Relaxed crystal structures

Ba2La4CuPtO10 (Cmmm), relaxed in r2SCAN+U:
{"group": "Cmmm", "cell": {"a": 9.687, "b": 9.766, "c": 5.905}, "sites": [["Ba", "4e", 0.25, 0.25, 0], ["La", "4h", 0.1724, 0, 0.5], ["La", "4j", 0, 0.3229, 0.5], ["Cu", "2a", 0, 0, 0], ["Pt", "2b", 0.5, 0, 0], ["O", "4f", 0.25, 0.25, 0.5], ["O", "8n", 0, 0.1376, 0.2395], ["O", "8o", 0.3557, 0, 0.2437]]}

CuHgMn2O6 (C2/m), relaxed in r2SCAN+U:
{"group": "C2/m", "cell": {"a": 14.649, "b": 2.895, "c": 7.208, "beta": 110.7}, "sites": [["Cu", "2a", 0, 0, 0], ["Hg", "2c", 0, 0, 0.5], ["Mn", "4i", 0.3369, 0, 0.1193], ["O", "4i", 0.1407, 0, 0.6936], ["O", "4i", 0.1971, 0, 0.0658], ["O", "4i", 0.4657, 0, 0.1428]]}

CuHgMn2O6 (C2/m), relaxed in r2SCAN+U:
{"group": "C2/m", "cell": {"a": 5.133, "b": 8.617, "c": 5.887, "beta": 96.8}, "sites": [["Cu", "2a", 0, 0, 0], ["Hg", "2d", 0, 0.5, 0.5], ["Mn", "4g", 0, 0.327, 0], ["O", "4i", 0.6414, 0, 0.1908], ["O", "8j", 0.1992, 0.1714, 0.1622]]}

CuHgMn2O6 (C2/m), relaxed in r2SCANh:
{"group": "C2/m", "cell": {"a": 5.105, "b": 8.564, "c": 5.885, "beta": 96.09}, "sites": [["Cu", "2a", 0, 0, 0], ["Hg", "2d", 0, 0.5, 0.5], ["Mn", "4g", 0, 0.3266, 0], ["O", "4i", 0.6377, 0, 0.1896], ["O", "8j", 0.1969, 0.1717, 0.1608]]}

CuHgMn2O6 (C2/m), relaxed in r2SCANh:
{"group": "C2/m", "cell": {"a": 14.681, "b": 2.878, "c": 7.245, "beta": 111.29}, "sites": [["Cu", "2a", 0, 0, 0], ["Hg", "2c", 0, 0, 0.5], ["Mn", "4i", 0.3373, 0, 0.1167], ["O", "4i", 0.1391, 0, 0.697], ["O", "4i", 0.1983, 0, 0.066], ["O", "4i", 0.4643, 0, 0.1378]]}

Ba2CuTeO6 (I4/mmm), relaxed in r2SCAN+U:
{"group": "I4/mmm", "cell": {"a": 5.597, "c": 8.699}, "sites": [["Ba", "4d", 0, 0.5, 0.25], ["Cu", "2a", 0, 0, 0], ["Te", "2b", 0, 0, 0.5], ["O", "4e", 0, 0, 0.2807], ["O", "8h", 0.2532, 0.2532, 0]]}
